Relaxed structures from a DFT study of As on Si's site at the Lomer edge dislocation in Si (Fd-3m)

They can include metastable forms and reference structures, such as a clean host or a free molecule. Learned potentials proposed many of the starting structures, and made any amorphous part.

The defect in the dipole's cell (AsSi559, charge -1), relaxed in r2SCAN:
560
Lattice="19.118 -19.3038 -1.9265 19.1181 19.3038 1.9234 0 0 15.3992" pbc="T T T"
Si 19.202 -17.251 -0.003
Si 21.219 -15.867 -0.004
Si 17.393 -15.843 -0.004
Si 15.897 -11.679 -0.002
Si 19.633 -11.74 -0.005
Si 23.475 -11.734 -0.007
Si 12.122 -11.556 0.001
Si 25.455 -10.369 -0.007
Si 10.191 -10.289 -0.003
Si 14.051 -10.295 -0.006
Si 17.788 -10.318 -0.004
Si 21.558 -10.347 -0.008
Si 8.276 -6.47 0
Si 12.121 -6.467 -0.001
Si 15.834 -6.305 -0.002
Si 19.54 -6.195 -0.008
Si 23.399 -6.169 -0.01
Si 27.347 -6.04 -0.009
Si 31.268 -6.038 -0.004
Si 10.198 -5.236 -0.001
Si 6.492 -5.021 -0.001
Si 13.906 -5.018 0
Si 17.591 -4.813 -0.006
Si 21.404 -4.806 -0.008
Si 25.292 -4.743 -0.01
Si 33.33 -4.741 -0.002
Si 29.309 -4.576 -0.006
Si 9.011 -1.242 -0.001
Si 11.394 -1.24 0.001
Si 5.415 -0.765 0
Si 14.988 -0.762 -0.002
Si 1.542 -0.711 -0.001
Si 18.848 -0.711 -0.003
Si 22.708 -0.678 -0.01
Si 35.905 -0.671 -0.004
Si 26.642 -0.554 -0.013
Si 31.962 -0.55 -0.01
Si 18.85 -18.594 1.922
Si 17.583 -14.486 1.921
Si 21.4 -14.496 1.921
Si 19.536 -13.107 1.92
Si 23.402 -13.136 1.919
Si 15.829 -12.994 1.922
Si 10.195 -9.009 1.924
Si 14.052 -9.009 1.921
Si 17.789 -8.982 1.921
Si 21.558 -8.956 1.917
Si 25.452 -8.935 1.917
Si 29.31 -8.928 1.92
Si 8.261 -7.747 1.924
Si 12.129 -7.745 1.923
Si 15.898 -7.622 1.921
Si 19.636 -7.562 1.918
Si 23.477 -7.57 1.916
Si 27.378 -7.484 1.918
Si 10.201 -3.99 1.925
Si 6.588 -3.72 1.924
Si 13.816 -3.715 1.925
Si 17.401 -3.458 1.919
Si 21.218 -3.437 1.915
Si 25.158 -3.345 1.911
Si 33.457 -3.34 1.92
Si 29.303 -3.112 1.916
Si 8.511 -2.476 1.924
Si 11.89 -2.475 1.926
Si 4.988 -2.098 1.925
Si 15.417 -2.094 1.923
Si 19.21 -2.05 1.923
Si 23.061 -2.024 1.917
Si 35.566 -2.022 1.921
Si 27.053 -1.896 1.918
Si 31.558 -1.895 1.92
Si 7.946 1.896 1.924
Si 12.454 1.897 1.926
Si 3.943 2.022 1.923
Si 16.444 2.025 1.928
Si 20.29 2.051 1.923
Si 24.077 2.093 1.925
Si 34.525 2.097 1.921
Si 27.603 2.473 1.924
Si 31.003 2.474 1.926
Si 10.202 3.112 1.925
Si 6.05 3.342 1.922
Si 14.346 3.347 1.931
Si 18.285 3.439 1.93
Si 22.098 3.46 1.93
Si 25.679 3.713 1.925
Si 32.926 3.718 1.925
Si 29.303 3.974 1.93
Si 8.26 7.483 1.922
Si 12.128 7.484 1.926
Si 16.029 7.571 1.929
Si 19.867 7.565 1.929
Si 23.604 7.622 1.924
Si 27.379 7.746 1.925
Si 10.196 8.927 1.923
Si 14.053 8.936 1.927
Si 17.946 8.959 1.929
Si 21.714 8.985 1.925
Si 25.45 9.007 1.92
Si 23.681 12.996 1.924
Si 16.105 13.138 1.926
Si 19.973 13.109 1.925
Si 18.108 14.497 1.924
Si 21.926 14.488 1.924
Si 19.202 -17.25 3.846
Si 21.219 -15.867 3.845
Si 17.392 -15.843 3.845
Si 15.897 -11.679 3.846
Si 19.634 -11.739 3.845
Si 23.476 -11.734 3.843
Si 12.125 -11.555 3.847
Si 25.456 -10.369 3.843
Si 10.191 -10.293 3.848
Si 14.052 -10.294 3.846
Si 17.788 -10.318 3.846
Si 21.559 -10.346 3.842
Si 8.276 -6.471 3.849
Si 12.121 -6.469 3.848
Si 15.833 -6.308 3.847
Si 19.54 -6.195 3.842
Si 23.4 -6.168 3.839
Si 27.347 -6.038 3.84
Si 31.268 -6.036 3.845
Si 10.198 -5.238 3.849
Si 6.492 -5.022 3.849
Si 13.905 -5.019 3.849
Si 17.589 -4.815 3.844
Si 21.404 -4.805 3.842
Si 25.293 -4.741 3.838
Si 33.329 -4.738 3.846
Si 29.309 -4.574 3.843
Si 9.011 -1.242 3.849
Si 5.415 -0.765 3.849
Si 14.988 -0.762 3.847
Si 1.542 -0.71 3.849
Si 18.847 -0.71 3.847
Si 22.709 -0.676 3.841
Si 35.904 -0.669 3.846
Si 26.646 -0.551 3.842
Si 31.959 -0.546 3.845
Si 7.551 0.545 3.849
Si 3.607 0.668 3.848
Si 20.655 0.712 3.849
Si 24.513 0.762 3.85
Si 34.095 0.764 3.846
Si 28.11 1.234 3.846
Si 30.494 1.238 3.849
Si 10.198 4.574 3.85
Si 6.176 4.74 3.847
Si 25.594 5.02 3.847
Si 33.018 5.024 3.847
Si 29.306 5.243 3.845
Si 8.238 6.037 3.848
Si 23.665 6.307 3.848
Si 27.379 6.467 3.847
Si 31.232 6.469 3.846
Si 21.719 10.321 3.849
Si 25.456 10.292 3.846
Si 23.611 11.68 3.847
Si 12.128 11.82 3.848
Si 22.119 15.844 3.849
Si 18.291 15.868 3.849
Si 20.308 17.25 3.848
Si 11.394 -1.24 3.851
Si 12.854 0.549 3.851
Si 16.792 0.677 3.854
Si 14.214 4.743 3.854
Si 18.099 4.808 3.854
Si 21.909 4.816 3.853
Si 12.158 6.039 3.852
Si 16.105 6.171 3.855
Si 19.962 6.199 3.855
Si 17.948 10.35 3.853
Si 14.051 10.37 3.851
Si 16.03 11.736 3.851
Si 19.873 11.742 3.85
Si 18.85 -18.594 5.771
Si 17.583 -14.486 5.77
Si 21.4 -14.496 5.77
Si 19.536 -13.107 5.769
Si 23.402 -13.136 5.769
Si 15.829 -12.994 5.77
Si 10.195 -9.009 5.771
Si 14.052 -9.009 5.772
Si 17.789 -8.981 5.77
Si 21.559 -8.955 5.767
Si 25.453 -8.934 5.767
Si 29.31 -8.927 5.77
Si 8.261 -7.747 5.774
Si 12.129 -7.745 5.773
Si 15.898 -7.621 5.773
Si 19.636 -7.561 5.767
Si 23.478 -7.568 5.766
Si 27.379 -7.483 5.768
Si 10.201 -3.99 5.773
Si 6.588 -3.72 5.773
Si 13.816 -3.715 5.774
Si 17.401 -3.458 5.768
Si 21.218 -3.437 5.765
Si 25.157 -3.346 5.762
Si 33.458 -3.341 5.772
Si 29.303 -3.112 5.767
Si 8.511 -2.476 5.773
Si 11.89 -2.475 5.776
Si 4.988 -2.098 5.774
Si 15.417 -2.094 5.772
Si 19.21 -2.051 5.772
Si 23.06 -2.024 5.767
Si 35.566 -2.022 5.771
Si 27.052 -1.899 5.767
Si 31.559 -1.897 5.769
Si 7.947 1.896 5.774
Si 12.454 1.897 5.776
Si 3.943 2.022 5.773
Si 16.444 2.025 5.778
Si 20.291 2.052 5.773
Si 24.08 2.095 5.772
Si 34.523 2.099 5.769
Si 27.611 2.475 5.768
Si 30.996 2.477 5.77
Si 10.202 3.112 5.775
Si 6.05 3.342 5.772
Si 14.346 3.347 5.781
Si 18.285 3.44 5.78
Si 22.099 3.46 5.778
Si 25.683 3.713 5.769
Si 32.922 3.718 5.769
Si 29.303 3.986 5.767
Si 8.261 7.483 5.772
Si 12.128 7.484 5.776
Si 16.028 7.571 5.779
Si 19.867 7.565 5.779
Si 23.604 7.622 5.772
Si 27.376 7.747 5.771
Si 10.196 8.928 5.773
Si 14.053 8.936 5.777
Si 17.945 8.96 5.779
Si 21.714 8.984 5.774
Si 25.449 9.007 5.772
Si 23.682 12.993 5.773
Si 16.104 13.139 5.775
Si 19.973 13.11 5.775
Si 18.108 14.498 5.774
Si 21.927 14.486 5.774
Si 19.203 -17.251 7.696
Si 21.219 -15.867 7.695
Si 17.393 -15.843 7.694
Si 15.897 -11.679 7.694
Si 19.633 -11.739 7.694
Si 23.475 -11.734 7.693
Si 12.122 -11.556 7.692
Si 25.455 -10.369 7.693
Si 10.191 -10.289 7.698
Si 14.051 -10.295 7.698
Si 17.788 -10.318 7.695
Si 21.559 -10.346 7.692
Si 8.276 -6.469 7.698
Si 12.122 -6.467 7.697
Si 15.835 -6.305 7.696
Si 19.54 -6.194 7.692
Si 23.4 -6.168 7.69
Si 27.348 -6.038 7.691
Si 31.268 -6.037 7.696
Si 10.198 -5.236 7.699
Si 6.491 -5.021 7.699
Si 13.906 -5.018 7.699
Si 17.591 -4.813 7.693
Si 21.404 -4.805 7.692
Si 25.293 -4.74 7.69
Si 33.328 -4.738 7.698
Si 29.309 -4.575 7.693
Si 9.011 -1.243 7.698
Si 11.394 -1.24 7.701
Si 5.415 -0.765 7.699
Si 14.988 -0.762 7.697
Si 1.543 -0.71 7.699
Si 18.847 -0.711 7.696
Si 22.709 -0.676 7.69
Si 35.904 -0.669 7.695
Si 26.646 -0.551 7.69
Si 31.959 -0.546 7.693
Si 7.551 0.545 7.699
Si 12.854 0.549 7.701
Si 3.607 0.668 7.698
Si 16.792 0.676 7.704
Si 20.655 0.712 7.698
Si 24.513 0.762 7.697
Si 34.096 0.764 7.692
Si 28.11 1.234 7.689
Si 30.494 1.238 7.692
Si 10.198 4.574 7.699
Si 6.176 4.741 7.697
Si 14.214 4.743 7.704
Si 18.1 4.808 7.703
Si 21.909 4.815 7.702
Si 25.594 5.02 7.691
Si 33.018 5.024 7.691
Si 29.306 5.242 7.69
Si 8.238 6.037 7.697
Si 12.158 6.039 7.702
Si 16.105 6.171 7.705
Si 19.962 6.198 7.704
Si 23.665 6.307 7.696
Si 27.38 6.467 7.694
Si 31.232 6.469 7.693
Si 21.719 10.321 7.699
Si 25.456 10.292 7.697
Si 14.051 10.371 7.7
Si 17.947 10.351 7.703
Si 16.029 11.738 7.701
Si 19.873 11.742 7.7
Si 23.611 11.68 7.699
Si 12.127 11.821 7.698
Si 22.119 15.844 7.698
Si 18.291 15.868 7.699
Si 20.308 17.25 7.697
Si 18.849 -18.594 9.621
Si 17.583 -14.487 9.619
Si 21.399 -14.497 9.62
Si 19.535 -13.107 9.619
Si 23.401 -13.136 9.618
Si 15.832 -12.991 9.621
Si 10.195 -9.005 9.62
Si 14.054 -9.005 9.619
Si 17.789 -8.981 9.62
Si 21.559 -8.956 9.616
Si 25.452 -8.935 9.617
Si 29.31 -8.928 9.62
Si 8.26 -7.744 9.623
Si 12.13 -7.742 9.622
Si 15.9 -7.619 9.621
Si 19.637 -7.562 9.617
Si 23.477 -7.57 9.616
Si 27.379 -7.484 9.617
Si 10.201 -3.99 9.624
Si 6.588 -3.719 9.623
Si 13.816 -3.715 9.624
Si 17.401 -3.457 9.618
Si 21.218 -3.437 9.616
Si 25.158 -3.345 9.614
Si 33.458 -3.339 9.624
Si 29.303 -3.112 9.617
Si 8.511 -2.476 9.623
Si 11.89 -2.475 9.626
Si 4.988 -2.098 9.624
Si 15.417 -2.094 9.622
Si 19.211 -2.05 9.622
Si 23.061 -2.024 9.616
Si 35.566 -2.021 9.62
Si 27.054 -1.896 9.616
Si 31.558 -1.894 9.618
Si 7.946 1.896 9.623
Si 12.454 1.897 9.625
Si 3.943 2.021 9.623
Si 16.444 2.025 9.627
Si 20.29 2.051 9.622
Si 24.077 2.093 9.62
Si 34.526 2.097 9.616
Si 27.603 2.472 9.611
Si 31.004 2.474 9.614
Si 10.202 3.112 9.625
Si 6.05 3.342 9.621
Si 14.347 3.347 9.63
Si 18.285 3.439 9.629
Si 22.098 3.46 9.627
Si 25.679 3.713 9.613
Si 32.926 3.718 9.614
Si 29.303 3.973 9.606
Si 8.261 7.483 9.621
Si 12.128 7.484 9.625
Si 16.029 7.571 9.628
Si 19.867 7.565 9.628
Si 23.604 7.622 9.621
Si 27.379 7.747 9.616
Si 10.196 8.928 9.623
Si 14.053 8.936 9.626
Si 17.945 8.96 9.628
Si 21.714 8.985 9.624
Si 25.45 9.007 9.623
Si 23.681 12.996 9.622
Si 16.104 13.14 9.626
Si 19.973 13.11 9.625
Si 18.108 14.498 9.624
Si 21.926 14.488 9.623
Si 19.195 -17.251 11.546
Si 21.214 -15.867 11.545
Si 17.385 -15.842 11.545
Si 15.898 -11.679 11.546
Si 19.633 -11.739 11.544
Si 23.475 -11.734 11.543
Si 12.126 -11.542 11.546
Si 25.455 -10.369 11.543
Si 10.191 -10.283 11.547
Si 14.057 -10.287 11.546
Si 17.789 -10.317 11.545
Si 21.559 -10.346 11.542
Si 8.276 -6.469 11.548
Si 12.122 -6.467 11.548
Si 15.834 -6.305 11.547
Si 19.54 -6.195 11.541
Si 23.399 -6.169 11.539
Si 27.347 -6.04 11.54
Si 31.268 -6.038 11.545
Si 10.198 -5.236 11.549
Si 6.491 -5.021 11.548
Si 13.906 -5.018 11.549
Si 17.591 -4.813 11.543
Si 21.404 -4.806 11.541
Si 25.292 -4.743 11.539
Si 33.33 -4.741 11.546
Si 29.309 -4.576 11.542
Si 9.011 -1.242 11.548
Si 5.415 -0.765 11.549
Si 14.988 -0.762 11.547
Si 1.542 -0.71 11.549
Si 18.848 -0.711 11.546
Si 22.708 -0.678 11.54
Si 35.905 -0.671 11.546
Si 26.642 -0.554 11.546
Si 31.962 -0.549 11.548
Si 7.551 0.545 11.548
Si 3.606 0.668 11.548
Si 20.657 0.712 11.548
Si 24.512 0.762 11.545
Si 34.098 0.763 11.541
Si 28.112 1.233 11.531
Si 30.493 1.237 11.534
Si 10.198 4.574 11.549
Si 6.176 4.74 11.546
Si 25.589 5.017 11.536
Si 33.023 5.02 11.537
Si 29.306 5.283 11.492
Si 8.238 6.037 11.547
Si 23.662 6.309 11.547
Si 21.719 10.321 11.549
Si 25.454 10.296 11.545
Si 19.873 11.742 11.55
Si 23.609 11.682 11.547
Si 12.128 11.82 11.548
Si 22.119 15.844 11.548
Si 18.291 15.868 11.549
Si 20.308 17.25 11.547
Si 11.394 -1.24 11.551
Si 12.854 0.549 11.551
Si 16.793 0.676 11.554
Si 14.215 4.743 11.554
Si 18.1 4.807 11.553
Si 21.91 4.814 11.551
Si 12.158 6.039 11.552
Si 16.105 6.171 11.555
Si 19.962 6.198 11.554
Si 27.361 6.477 11.551
Si 31.25 6.479 11.551
Si 17.947 10.35 11.553
Si 14.051 10.37 11.55
Si 16.029 11.736 11.551
Si 18.849 -18.595 13.472
Si 17.582 -14.487 13.471
Si 21.399 -14.497 13.47
Si 19.535 -13.107 13.469
Si 23.401 -13.137 13.468
Si 15.831 -12.991 13.471
Si 10.195 -9.005 13.474
Si 14.054 -9.005 13.472
Si 17.789 -8.981 13.47
Si 21.559 -8.956 13.466
Si 25.452 -8.935 13.467
Si 29.31 -8.928 13.469
Si 8.26 -7.744 13.473
Si 12.13 -7.742 13.473
Si 15.9 -7.619 13.472
Si 19.637 -7.562 13.467
Si 23.477 -7.57 13.465
Si 27.379 -7.484 13.467
Si 10.201 -3.99 13.474
Si 6.588 -3.719 13.474
Si 13.816 -3.715 13.474
Si 17.401 -3.458 13.468
Si 21.218 -3.438 13.465
Si 25.155 -3.349 13.462
Si 33.46 -3.344 13.472
Si 29.303 -3.116 13.467
Si 8.511 -2.476 13.473
Si 11.89 -2.475 13.476
Si 4.989 -2.098 13.474
Si 15.417 -2.094 13.472
Si 19.21 -2.051 13.472
Si 23.06 -2.026 13.466
Si 35.567 -2.023 13.47
Si 27.052 -1.904 13.467
Si 31.559 -1.902 13.469
Si 7.945 1.896 13.473
Si 12.455 1.897 13.475
Si 3.939 2.022 13.473
Si 16.447 2.025 13.477
Si 20.298 2.051 13.473
Si 24.087 2.089 13.472
Si 34.515 2.093 13.469
Si 27.582 2.446 13.467
Si 31.023 2.45 13.47
Si 10.202 3.112 13.475
Si 6.048 3.342 13.471
Si 14.348 3.347 13.48
Si 18.29 3.439 13.48
Si 22.105 3.462 13.478
Si 25.678 3.727 13.469
Si 32.926 3.732 13.469
As 29.301 4.007 13.467
Si 8.261 7.483 13.471
Si 12.128 7.484 13.475
Si 16.029 7.571 13.478
Si 19.867 7.565 13.478
Si 23.603 7.622 13.472
Si 27.375 7.76 13.47
Si 10.196 8.927 13.472
Si 14.053 8.936 13.476
Si 17.945 8.959 13.478
Si 21.713 8.985 13.474
Si 25.444 9.014 13.471
Si 23.681 12.995 13.472
Si 16.105 13.138 13.475
Si 19.973 13.109 13.475
Si 18.108 14.497 13.473
Si 21.926 14.488 13.473
Si 7.551 0.545 15.398
Si 12.854 0.549 15.401
Si 3.606 0.668 15.398
Si 16.793 0.676 15.404
Si 20.657 0.712 15.399
Si 24.512 0.762 15.4
Si 34.097 0.763 15.396
Si 28.111 1.233 15.403
Si 30.493 1.237 15.405
Si 10.198 4.574 15.399
Si 6.176 4.74 15.396
Si 14.215 4.743 15.404
Si 18.1 4.807 15.403
Si 21.91 4.815 15.403
Si 25.589 5.017 15.401
Si 33.023 5.021 15.402
Si 29.306 5.282 15.442
Si 8.238 6.037 15.397
Si 12.158 6.039 15.402
Si 16.105 6.171 15.404
Si 19.962 6.199 15.404
Si 23.662 6.31 15.397
Si 27.362 6.477 15.388
Si 31.249 6.479 15.387
Si 17.947 10.35 15.403
Si 21.719 10.321 15.399
Si 25.454 10.297 15.398
Si 14.051 10.37 15.4
Si 16.03 11.736 15.401
Si 19.873 11.742 15.4
Si 23.609 11.683 15.398
Si 12.128 11.82 15.398
Si 22.119 15.844 15.398
Si 18.292 15.867 15.399
Si 20.309 17.25 15.397
